Relaxed surfaces of Ge17Se2 (P-3m1)

Miller indices refer to the conventional cell with roughly a = 4.0 Å, c = 31.4 Å. A slab's termination, or an adsorbate's site, needn't be the most stable one. Unless it was free, the lattice is the bulk crystal's, which may come from another functional.

A (0001) slab (34 Ge and 4 Se atoms), relaxed in r2SCAN+rVV10:
38
Lattice="4.0141 0 0 0 6.9526 0 0 0 45.2513" pbc="T T F"
Ge 0 0.161 7.432
Se 0 2.351 8.436
Se 2.007 5.77 8.466
Ge 0 2.307 10.793
Ge 2.007 5.805 10.875
Ge 0 0.018 11.646
Ge 2.007 3.461 11.602
Ge 0 0.012 14.09
Ge 2.007 3.487 14.057
Ge 2.007 1.176 14.89
Ge 0 4.64 14.879
Ge 2.007 1.166 17.338
Ge 0 4.64 17.329
Ge 0 2.324 18.146
Ge 2.007 5.798 18.139
Ge 0 2.321 20.594
Ge 2.007 5.795 20.589
Ge 0 0.001 21.399
Ge 2.007 3.479 21.403
Ge 0 6.95 23.848
Ge 2.007 3.476 23.852
Ge 2.007 1.156 24.657
Ge 0 4.634 24.662
Ge 2.007 1.152 27.105
Ge 0 4.631 27.112
Ge 0 2.31 27.914
Ge 2.007 5.789 27.922
Ge 0 2.3 30.361
Ge 2.007 5.789 30.372
Ge 2.007 3.464 31.162
Ge 0 6.942 31.195
Ge 0 0.015 33.65
Ge 2.007 3.458 33.606
Ge 0 4.624 34.376
Ge 2.007 1.169 34.458
Se 2.007 1.125 36.815
Se 0 4.659 36.785
Ge 2.007 3.315 37.819

A (11-21) slab (102 Ge and 12 Se atoms), relaxed in r2SCAN+rVV10:
114
Lattice="6.9526 0 0 3.4763 31.4155 0 0 0 25.7611" pbc="T T F"
Ge 4.884 20.077 6.895
Ge 9.5 23.363 7.117
Ge 7.186 26.665 7.134
Ge 6.83 15.999 7.158
Ge 5.081 17.67 7.613
Se 4.505 29.564 7.571
Ge 3.237 4.507 7.682
Ge 2.728 20.963 7.744
Se 5.801 1.444 7.874
Ge 7.366 24.302 7.923
Ge 3.566 0.044 7.965
Ge 0.929 7.719 8.033
Ge 5.748 11.242 8.12
Ge 5.019 27.399 8.108
Ge 6.002 13.837 8.521
Ge 5.353 3.61 8.587
Ge 3.093 6.769 8.725
Ge 7.737 10.041 8.913
Ge 3.324 16.796 9.027
Ge 7.888 17.441 9.011
Ge 8.018 19.904 9.181
Ge 5.711 20.795 9.179
Ge 3.793 14.459 9.257
Ge 5.758 23.241 9.393
Ge 3.401 24.01 9.398
Ge 8.009 27.286 9.439
Ge 3.485 30.878 9.624
Ge 3.39 26.453 9.664
Se 8.046 29.74 9.717
Se 2.376 1.218 9.903
Ge 2.443 3.647 9.917
Ge 7.024 4.362 10.205
Ge 7.014 6.831 10.232
Ge 4.701 7.713 10.285
Ge 4.812 10.191 10.302
Ge 2.419 10.882 10.509
Ge 2.273 13.316 10.73
Ge 6.925 14.221 10.788
Ge 6.937 16.631 11.088
Ge 4.619 17.447 11.077
Ge 4.599 19.897 11.187
Ge 9.2 20.628 11.272
Ge 9.228 23.085 11.381
Ge 6.923 23.931 11.463
Ge 6.926 26.401 11.503
Ge 4.569 27.078 11.724
Se 4.577 29.472 11.681
Se 5.849 1.087 11.885
Ge 3.528 4.309 12.048
Ge 7.01 31.171 12.006
Ge 5.835 3.462 12.184
Ge 3.535 6.773 12.278
Ge 1.189 7.51 12.312
Ge 1.218 9.959 12.488
Ge 5.837 10.753 12.472
Ge 5.799 13.182 12.662
Ge 3.502 14.038 12.76
Ge 3.451 16.48 13.001
Ge 8.106 17.336 13.099
Ge 8.068 19.764 13.289
Ge 5.734 20.559 13.273
Ge 5.764 23.008 13.449
Ge 3.418 23.745 13.483
Ge 8.07 27.056 13.578
Ge 3.425 26.209 13.714
Ge 3.419 30.762 13.755
Se 8.057 29.431 13.876
Ge 2.383 3.44 14.037
Se 2.375 1.046 14.08
Ge 6.979 4.117 14.258
Ge 6.982 6.587 14.298
Ge 4.678 7.433 14.38
Ge 4.705 9.89 14.49
Ge 2.354 10.621 14.574
Ge 2.334 13.071 14.684
Ge 6.968 13.887 14.673
Ge 6.98 16.297 14.973
Ge 4.68 17.201 15.031
Ge 4.534 19.636 15.252
Ge 9.094 20.327 15.459
Ge 9.205 22.805 15.476
Ge 6.891 23.687 15.529
Ge 6.881 26.156 15.556
Ge 4.509 26.871 15.844
Se 4.577 29.3 15.859
Se 5.859 0.777 16.045
Ge 3.563 4.064 16.097
Ge 6.944 31.055 16.137
Ge 5.896 3.232 16.322
Ge 3.551 6.508 16.363
Ge 1.195 7.277 16.368
Ge 3.159 16.059 16.504
Ge 1.242 9.723 16.582
Ge 5.887 10.614 16.58
Ge 3.628 13.722 16.734
Ge 6.018 13.077 16.75
Ge 6.168 20.477 16.849
Ge 3.859 23.749 17.036
Ge 7.904 16.681 17.24
Ge 8.552 26.908 17.174
Ge 8.157 19.276 17.641
Ge 1.933 3.119 17.653
Ge 6.024 22.799 17.728
Ge 6.539 6.216 17.838
Ge 3.386 30.474 17.796
Se 8.104 29.074 17.887
Ge 4.224 9.555 18.017
Ge 1.871 12.848 18.148
Ge 3.715 26.011 18.08
Se 2.448 0.954 18.19
Ge 6.719 3.853 18.627
Ge 4.405 7.155 18.644
Ge 7.075 14.519 18.603
Ge 2.069 10.441 18.867

A (11-22) slab (102 Ge and 12 Se atoms), relaxed in r2SCAN+rVV10:
114
Lattice="6.9526 0 0 0 31.6072 0 0 0 27.4501" pbc="T T F"
Ge 6.568 4.631 6.845
Se 2.145 1.724 6.865
Ge 4.437 8.037 7.439
Ge 1.818 3.854 7.622
Ge 4.775 10.516 7.719
Ge 6.45 6.842 7.967
Ge 2.551 13.829 8.131
Ge 3.293 0.279 8.55
Ge 2.686 11.403 8.582
Se 5.628 1.199 8.738
Ge 4.42 17.579 8.667
Ge 5.741 3.608 9.008
Ge 0.342 14.438 9.069
Ge 2.141 20.729 9.217
Ge 3.459 4.478 9.301
Ge 6.609 16.695 9.405
Ge 3.518 6.918 9.462
Ge 1.157 7.686 9.546
Ge 6.922 24.13 9.785
Ge 0.354 26.639 9.831
Ge 1.09 10.111 9.912
Ge 4.305 19.744 9.85
Ge 5.689 10.854 10.011
Ge 1.988 22.925 10.309
Ge 5.727 13.257 10.508
Ge 3.411 14.148 10.496
Se 4.476 29.463 10.479
Ge 6.775 31.274 10.629
Se 2.261 1.028 10.753
Ge 5.16 27.297 10.808
Ge 3.568 16.593 10.857
Ge 6.883 4.162 11.124
Ge 1.23 17.392 11.123
Ge 2.271 3.413 11.167
Ge 6.905 6.603 11.445
Ge 1.22 19.836 11.385
Ge 5.846 20.597 11.524
Ge 4.581 7.381 11.626
Ge 5.918 23.027 11.764
Ge 4.595 9.804 11.936
Ge 2.274 10.602 12.049
Ge 3.574 23.791 11.957
Ge 1.132 26.973 12.187
Ge 3.498 26.223 12.273
Ge 2.292 13.036 12.384
Ge 6.93 13.838 12.596
Se 1.061 29.354 12.607
Ge 3.331 30.58 12.663
Se 5.847 0.706 12.797
Ge 5.783 3.119 13.04
Ge 0.022 16.262 12.965
Ge 4.662 17.097 12.997
Ge 3.43 3.843 13.283
Ge 4.669 19.515 13.408
Ge 3.45 6.295 13.519
Ge 2.35 20.32 13.517
Ge 1.114 7.073 13.589
Ge 1.126 9.503 13.933
Ge 2.362 22.75 13.861
Ge 0.026 23.528 13.931
Ge 5.76 10.308 14.042
Ge 0.047 25.98 14.167
Ge 4.646 26.704 14.41
Ge 5.767 12.726 14.453
Ge 3.455 13.561 14.485
Se 4.582 29.117 14.653
Se 2.416 0.469 14.843
Ge 0.145 30.85 14.787
Ge 3.499 15.985 14.854
Ge 1.184 16.787 15.066
Ge 6.931 3.6 15.177
Ge 2.345 2.85 15.263
Ge 1.202 19.221 15.401
Ge 6.855 6.032 15.493
Ge 5.834 20.019 15.515
Ge 4.511 6.796 15.686
Ge 5.848 22.442 15.824
Ge 4.583 9.226 15.926
Ge 3.524 23.22 16.005
Ge 2.256 9.987 16.065
Ge 2.246 12.431 16.327
Ge 3.546 25.661 16.326
Ge 1.205 26.41 16.283
Ge 5.269 2.526 16.642
Ge 6.861 13.23 16.593
Se 1.215 28.795 16.697
Ge 3.654 30.156 16.822
Ge 4.702 16.566 16.942
Se 5.953 0.36 16.972
Ge 0.065 15.675 16.954
Ge 1.489 6.898 17.141
Ge 4.74 18.969 17.439
Ge 2.386 19.712 17.538
Ge 3.122 3.184 17.619
Ge 6.124 10.079 17.6
Ge 3.507 5.693 17.665
Ge 2.319 22.137 17.905
Ge 3.82 13.128 18.045
Ge 6.911 22.905 17.989
Ge 0.018 25.345 18.149
Ge 1.336 9.094 18.233
Ge 3.134 15.385 18.381
Ge 4.688 26.215 18.442
Se 4.801 28.624 18.712
Ge 6.009 12.244 18.783
Ge 0.791 18.42 18.868
Ge 0.183 29.544 18.901
Ge 0.925 15.994 19.319
Ge 3.979 22.981 19.484
Ge 5.654 19.307 19.731
Ge 1.658 25.969 19.828
Ge 5.992 21.786 20.011
Ge 3.861 25.192 20.605
Se 1.332 28.099 20.585

A (11-23) slab (102 Ge and 12 Se atoms), relaxed in r2SCAN+rVV10 with the first 48 atoms held:
114
Lattice="6.9526 0 0 3.4763 31.9243 0 0 0 27.1247" pbc="T T F"
Ge 5.794 13.019 11.208
Ge 6.953 23.791 11.233
Ge 2.318 3.061 11.339
Ge 3.476 13.813 11.36
Ge 6.953 3.83 11.487
Ge 6.953 26.201 11.696
Ge 3.476 16.219 11.822
Ge 4.635 26.97 11.843
Ge 6.953 6.24 11.95
Ge 8.111 17.013 11.975
Ge 4.635 7.037 12.103
Se 4.635 29.298 12.291
Ge 8.111 19.418 12.437
Ge 4.635 9.441 12.564
Ge 5.794 20.212 12.589
Ge 6.953 30.789 12.577
Ge 2.318 10.235 12.717
Se 5.794 0.355 12.863
Ge 5.794 22.616 13.051
Ge 2.318 12.64 13.179
Ge 3.476 23.413 13.204
Ge 5.794 2.683 13.31
Ge 6.953 13.434 13.331
Ge 3.476 3.452 13.458
Ge 3.476 25.823 13.667
Ge 6.953 15.84 13.793
Ge 8.111 26.592 13.815
Ge 3.476 5.862 13.921
Ge 4.635 16.634 13.946
Ge 1.159 6.658 14.074
Se 8.111 28.92 14.262
Ge 4.635 19.039 14.408
Ge 1.159 9.063 14.535
Ge 3.476 30.41 14.548
Ge 2.318 19.833 14.56
Ge 5.794 9.857 14.688
Se 5.794 31.9 14.834
Ge 9.27 22.238 15.022
Ge 5.794 12.262 15.15
Ge 6.953 23.034 15.175
Ge 2.318 2.304 15.281
Ge 3.476 13.056 15.302
Ge 6.953 3.073 15.429
Ge 6.953 25.444 15.638
Ge 3.476 15.462 15.764
Ge 4.635 26.213 15.786
Ge 6.953 5.483 15.892
Ge 8.111 16.256 15.917
Se 2.192 1.702 6.937
Ge 6.602 4.615 7.194
Ge 1.865 3.768 7.85
Ge 4.358 7.772 7.882
Ge 2.08 17.459 8.23
Ge 5.756 20.667 8.33
Ge 3.373 0.168 8.518
Ge 6.509 6.749 8.46
Ge 2.216 11.191 8.667
Se 5.686 1.087 8.786
Ge 7.983 19.584 8.918
Ge 2.601 13.674 8.993
Ge 4.201 9.913 9.096
Ge 3.464 24.152 9.126
Ge 5.808 3.454 9.313
Ge 3.909 26.655 9.432
Ge 5.497 22.839 9.49
Ge 3.497 4.253 9.572
Ge 7.354 14.34 9.814
Ge 6.918 16.769 9.76
Ge 4.355 17.439 9.855
Ge 3.496 6.654 9.964
Ge 1.169 7.453 10.129
Se 8.065 29.566 10.324
Ge 8.703 27.329 10.366
Ge 1.242 9.864 10.528
Ge 4.649 19.822 10.463
Ge 10.188 31.252 10.595
Ge 5.856 10.62 10.728
Ge 2.356 20.643 10.661
Se 2.307 0.743 10.767
Ge 9.306 23.057 11.034
Ge 4.628 6.275 16.093
Ge 8.215 18.649 16.444
Se 4.671 28.541 16.359
Ge 4.637 8.693 16.523
Ge 7.195 29.878 16.549
Ge 5.842 19.404 16.563
Ge 2.341 9.513 16.662
Ge 5.27 1.919 16.766
Se 9.357 31.633 16.873
Ge 5.767 21.82 17.03
Ge 2.293 11.902 17.126
Ge 3.397 22.553 17.205
Ge 6.924 12.642 17.279
Ge 3 5.009 17.394
Ge 3.451 24.975 17.547
Ge 3.072 2.54 17.699
Ge 8.105 25.815 17.81
Ge 7.216 15.039 17.889
Ge 4.652 15.697 17.978
Ge 4.259 18.139 17.973
Ge 7.827 8.254 18.103
Ge 0.826 5.769 18.294
Ge 5.928 9.721 18.343
Se 8.254 28.194 18.331
Ge 3.615 29.115 18.623
Ge 7.416 22.534 18.677
Ge 2.081 18.826 18.82
Ge 3.58 12.983 18.897
Ge 2.473 21.309 19.16
Ge 5.09 25.476 19.259
Ge 5.837 11.929 19.487
Ge 2.486 15.097 19.535
Ge 7.319 24.675 19.927
Se 4.799 27.561 20.162

A (11-23) slab (102 Ge and 12 Se atoms), relaxed in r2SCAN+rVV10 with the first 43 atoms held:
114
Lattice="6.9526 0 0 3.4763 31.9243 0 0 0 25.58" pbc="T T F"
Se 4.635 28.541 10.746
Ge 8.111 18.661 10.892
Ge 4.635 8.684 11.02
Ge 5.794 19.455 11.044
Ge 6.953 30.032 11.032
Ge 2.318 9.478 11.172
Se 9.27 31.522 11.318
Ge 5.794 21.859 11.506
Ge 2.318 11.883 11.634
Ge 3.476 22.656 11.659
Ge 5.794 1.926 11.765
Ge 6.953 12.677 11.787
Ge 3.476 2.695 11.913
Ge 3.476 25.066 12.122
Ge 6.953 15.083 12.249
Ge 8.111 25.835 12.27
Ge 3.476 5.105 12.376
Ge 4.635 15.877 12.401
Ge 1.159 5.901 12.529
Se 8.111 28.163 12.717
Ge 4.635 18.282 12.863
Ge 1.159 8.306 12.991
Ge 2.318 19.076 13.016
Ge 3.476 29.653 13.003
Ge 5.794 9.099 13.143
Se 5.794 31.143 13.289
Ge 9.27 21.481 13.477
Ge 5.794 11.505 13.605
Ge 6.953 22.277 13.63
Ge 2.318 1.547 13.736
Ge 3.476 12.299 13.758
Ge 6.953 2.316 13.884
Ge 6.953 24.687 14.093
Ge 3.476 14.704 14.22
Ge 4.635 25.456 14.241
Ge 6.953 4.726 14.347
Ge 8.111 15.499 14.372
Ge 4.635 5.523 14.5
Se 4.635 27.784 14.688
Ge 8.111 17.904 14.834
Ge 4.635 7.927 14.962
Ge 5.794 18.698 14.987
Ge 6.953 29.274 14.974
Ge 7.942 18.414 7.07
Ge 4.429 8.662 7.219
Ge 6.092 22.563 7.284
Ge 7.091 30.997 7.348
Se 5.721 0.434 7.427
Ge 2.642 12.756 7.449
Ge 6.047 2.966 7.535
Ge 6.214 20.061 7.716
Ge 2.666 10.262 7.884
Ge 7.868 26.69 7.87
Ge 4.407 16.485 8.146
Ge 3.83 23.309 8.147
Ge 7.41 13.724 8.223
Ge 3.957 4.042 8.325
Ge 0.894 6.619 8.306
Ge 6.9 16.202 8.293
Ge 3.383 6.453 8.393
Ge 3.115 25.591 8.55
Se 8.121 29.032 8.778
Ge 4.534 18.816 8.961
Ge 2.214 19.654 8.956
Ge 1.002 8.953 9.096
Ge 5.661 9.863 9.121
Ge 3.439 30.779 9.08
Se 2.341 0.188 9.324
Ge 9.193 22.077 9.531
Ge 5.791 12.332 9.599
Ge 6.905 23.04 9.642
Ge 2.371 2.623 9.702
Ge 3.445 13.118 9.816
Ge 6.896 3.164 9.903
Ge 7.106 25.473 10.031
Ge 3.516 15.533 10.246
Ge 4.723 26.221 10.305
Ge 6.989 5.564 10.376
Ge 8.12 16.236 10.463
Ge 4.638 6.262 10.57
Ge 2.344 8.776 15.112
Se 9.268 30.736 15.227
Ge 5.727 21.098 15.479
Ge 2.363 11.157 15.645
Ge 5.813 1.144 15.747
Ge 3.339 21.773 15.7
Ge 6.955 11.887 15.803
Ge 3.51 2.023 15.868
Ge 3.431 24.219 16.023
Ge 7.135 14.346 16.292
Ge 8.09 25.098 16.259
Ge 3.612 4.451 16.412
Ge 4.774 15.036 16.358
Ge 4.328 17.389 16.385
Ge 1.24 5.162 16.484
Ge 0.903 7.543 16.582
Se 8.133 27.433 16.746
Ge 3.519 28.42 16.977
Ge 2.11 17.936 17.132
Ge 5.327 10.614 17.233
Ge 7.371 21.74 17.16
Ge 1.884 0.827 17.257
Ge 5.584 8.057 17.278
Se 5.876 30.556 17.335
Ge 3.037 13.969 17.661
Ge 5.076 24.754 17.73
Ge 6.473 4.017 17.761
Ge 2.423 20.477 17.772
Ge 3.115 11.459 18.052
Ge 6.592 1.504 18.152
Ge 8.236 15.591 18.264
Ge 4.707 5.629 18.422
Ge 7.31 23.915 18.366
Se 4.774 26.836 18.573

A (10-11) slab (102 Ge and 12 Se atoms), relaxed in r2SCAN+rVV10:
114
Lattice="8.0282 0 0 2.007 31.5435 0 0 0 24.2654" pbc="T T F"
Ge 3.344 23.813 7.186
Ge 8.711 23.799 7.212
Ge 9.873 31.468 7.217
Ge 5.998 17.84 7.425
Ge 3.357 7.026 7.494
Ge 0.71 7.124 7.462
Ge 3.971 21.56 7.787
Ge 8.078 21.551 7.802
Se 2.032 1.03 7.866
Ge 8.172 4.839 7.914
Ge 3.927 4.747 7.96
Se 5.912 1.301 8.18
Ge 4.1 14.403 8.152
Ge 6.019 20.231 8.299
Ge 2.036 27.432 8.269
Ge 2.015 20.188 8.379
Ge 1.988 3.348 8.48
Ge 6.09 3.681 8.459
Ge 2.007 10.927 8.609
Ge 2.076 17.783 8.568
Se 6.011 29.618 8.785
Ge 4.271 16.77 8.922
Ge 7.869 16.883 8.867
Ge 8.132 14.444 9.086
Se 1.952 29.773 9.19
Ge 2.231 13.301 9.396
Ge 6.002 27.427 9.385
Ge 5.942 13.46 9.574
Ge 6.035 11.01 9.662
Ge 3.951 23.991 9.682
Ge 8.102 24.019 9.699
Ge 3.799 26.477 9.85
Ge 8.24 26.519 9.81
Ge 3.968 7.496 9.891
Ge 8.11 7.527 9.886
Ge 3.853 9.986 10.033
Ge 8.218 10.013 10.073
Ge 4.103 30.931 10.095
Ge 7.956 31.398 10.524
Ge 6.012 20.788 10.707
Ge 2.013 20.774 10.803
Ge 6.025 23.228 10.772
Ge 2.003 4.15 10.895
Ge 6.062 4.235 10.855
Ge 6.047 6.673 10.907
Ge 2.012 23.199 10.975
Ge 2.012 6.606 11.109
Ge 4.129 17.396 11.339
Ge 8.082 17.421 11.324
Se 8.061 0.934 11.606
Se 3.971 1.025 11.824
Ge 1.906 13.994 11.816
Ge 4.031 19.809 11.811
Ge 8.008 19.833 11.776
Ge 8.009 3.297 12.029
Ge 4.067 3.392 11.997
Ge 5.951 13.984 12.012
Ge 8.047 27.097 12.236
Ge 2.077 16.41 12.254
Ge 3.961 27.002 12.268
Ge 6.122 16.4 12.45
Se 4.058 29.369 12.441
Ge 3.997 10.585 12.454
Ge 8.049 10.561 12.489
Se 7.996 29.46 12.659
Ge 3.899 12.999 12.927
Ge 7.975 12.973 12.941
Ge 6.017 23.788 13.156
Ge 6.017 7.195 13.291
Ge 1.981 23.721 13.359
Ge 1.966 26.159 13.411
Ge 6.025 26.245 13.371
Ge 2.003 7.166 13.494
Ge 6.015 9.62 13.462
Ge 2.016 9.606 13.558
Ge 2.079 30.539 13.741
Ge 4.175 20.409 14.233
Ge 7.838 20.381 14.192
Ge 5.932 31.007 14.17
Ge 4.229 3.917 14.416
Ge 4.06 22.898 14.375
Ge 7.946 22.867 14.379
Ge 7.816 3.875 14.456
Ge 4.078 6.403 14.583
Ge 7.954 6.375 14.567
Ge 1.993 19.384 14.604
Ge 2.086 16.935 14.691
Ge 2.026 2.967 14.881
Ge 5.797 17.093 14.869
Se 6.076 0.621 15.076
Ge 7.924 15.95 15.18
Ge 3.758 13.624 15.343
Ge 8.188 13.511 15.398
Se 2.017 0.777 15.481
Ge 5.952 12.612 15.697
Ge 6.021 19.467 15.657
Ge 1.938 26.713 15.806
Ge 6.04 27.046 15.785
Ge 6.014 10.206 15.886
Ge 5.992 2.962 15.996
Ge 2.009 10.163 15.966
Ge 3.928 15.991 16.113
Se 2.116 29.093 16.086
Ge 4.101 25.647 16.305
Ge 7.884 25.555 16.351
Se 5.996 29.364 16.4
Ge 4.057 8.834 16.478
Ge 7.978 8.844 16.464
Ge 2.03 12.555 16.841
Ge 7.318 23.27 16.804
Ge 4.671 23.368 16.771
Ge 8.191 30.47 17.049
Ge 4.684 6.582 17.079
Ge 7.346 6.595 17.053

A (10-11) slab (51 Ge and 6 Se atoms), relaxed in r2SCAN+rVV10 with the first 23 atoms held:
57
Lattice="4.0141 0 0 2.007 31.5435 0 0 0 23.9954" pbc="T T F"
Ge 4.014 3.354 10.123
Ge 2.007 13.98 10.135
Ge 2.007 16.414 10.405
Ge 4.014 27.04 10.417
Se 4.014 29.397 10.679
Ge 4.014 10.614 10.928
Ge 4.014 13.048 11.198
Ge 2.007 23.696 11.212
Ge 2.007 26.135 11.483
Ge 2.007 7.249 11.721
Ge 2.007 9.683 11.99
Ge 4.014 20.328 12.005
Ge 2.007 30.777 11.998
Ge 4.014 22.762 12.275
Ge 4.014 3.876 12.512
Ge 4.014 6.315 12.783
Ge 2.007 16.963 12.798
Ge 2.007 19.397 13.068
Se 2.007 0.614 13.317
Ge 2.007 2.971 13.578
Ge 4.014 13.597 13.59
Ge 4.014 16.031 13.86
Ge 2.007 26.657 13.873
Ge 4.014 15.557 6.935
Ge 2.007 27.257 7.223
Se 2.007 29.59 7.29
Ge 4.014 23.773 7.434
Ge 2.007 14.161 7.612
Ge 4.014 7.805 7.853
Ge 2.007 11.76 8.013
Ge 4.014 26.164 8.064
Ge 4.014 10.32 8.471
Ge 4.014 30.862 8.522
Ge 2.007 23.152 8.777
Ge 2.007 20.722 8.929
Ge 4.014 16.994 9.124
Ge 2.007 7.026 9.192
Ge 2.007 4.528 9.28
Ge 4.014 19.481 9.507
Se 4.014 1.001 9.875
Se 2.007 29.01 14.12
Ge 2.007 10.53 14.489
Ge 4.014 25.483 14.715
Ge 4.014 22.985 14.804
Ge 2.007 13.017 14.871
Ge 4.014 9.289 15.067
Ge 4.014 6.859 15.219
Ge 2.007 19.691 15.524
Ge 4.014 30.692 15.473
Ge 2.007 3.847 15.931
Ge 4.014 18.251 15.982
Ge 2.007 22.206 16.143
Ge 4.014 15.85 16.383
Ge 2.007 6.238 16.562
Se 4.014 0.421 16.706
Ge 4.014 2.754 16.772
Ge 2.007 14.454 17.061

A (10-12) slab (68 Ge and 8 Se atoms), relaxed in r2SCAN+rVV10:
76
Lattice="4.0141 0 0 0 32.113 0 0 0 28.0278" pbc="T T F"
Ge 2.007 22.745 6.944
Se 0 28.636 7.229
Ge 0 26.392 7.446
Ge 2.007 15.946 7.801
Ge 2.007 25.08 7.847
Ge 0 19.618 8.337
Ge 0 22.041 8.264
Ge 2.007 9.083 8.693
Ge 2.007 18.279 8.714
Ge 2.007 29.759 8.859
Ge 0 15.19 9.083
Ge 0 12.769 9.199
Ge 2.007 2.186 9.515
Ge 2.007 11.426 9.599
Ge 0 8.311 9.97
Ge 0 5.884 10.054
Ge 2.007 25.597 10.284
Se 0 31.097 10.33
Ge 2.007 4.525 10.441
Ge 0 22.184 10.748
Se 2.007 27.979 10.696
Ge 0 1.409 10.779
Ge 2.007 18.741 11.192
Ge 0 24.6 11.317
Ge 0 15.265 11.581
Ge 2.007 21.141 11.721
Ge 2.007 11.848 12.076
Ge 0 17.67 12.14
Ge 0 29.356 12.293
Ge 0 8.388 12.466
Ge 2.007 14.25 12.568
Ge 2.007 4.979 12.924
Ge 0 10.786 13.023
Ge 0 1.544 13.245
Ge 2.007 7.372 13.446
Ge 0 24.765 13.774
Se 2.007 30.352 13.789
Ge 0 3.911 13.865
Ge 2.007 21.428 14.163
Se 0 27.101 14.239
Ge 2.007 0.574 14.253
Ge 0 17.968 14.582
Ge 2.007 23.796 14.783
Ge 2.007 14.554 15.005
Ge 0 20.36 15.103
Ge 0 11.089 15.459
Ge 2.007 16.951 15.562
Ge 2.007 28.097 15.735
Ge 2.007 7.67 15.887
Ge 0 13.491 15.951
Ge 0 4.198 16.306
Ge 2.007 10.075 16.447
Ge 2.007 0.74 16.711
Ge 0 6.598 16.836
Ge 2.007 23.931 17.248
Ge 2.007 3.155 17.28
Se 0 29.473 17.332
Ge 0 20.814 17.586
Se 2.007 26.355 17.698
Ge 0 31.855 17.744
Ge 2.007 19.456 17.973
Ge 2.007 17.029 18.057
Ge 0 13.913 18.429
Ge 0 23.153 18.512
Ge 2.007 12.57 18.829
Ge 2.007 10.149 18.944
Ge 0 27.694 19.169
Ge 0 7.061 19.314
Ge 0 16.256 19.334
Ge 2.007 5.722 19.691
Ge 2.007 3.298 19.764
Ge 0 0.259 20.18
Ge 0 9.393 20.227
Ge 2.007 31.06 20.582
Se 2.007 28.816 20.798
Ge 0 2.594 21.084
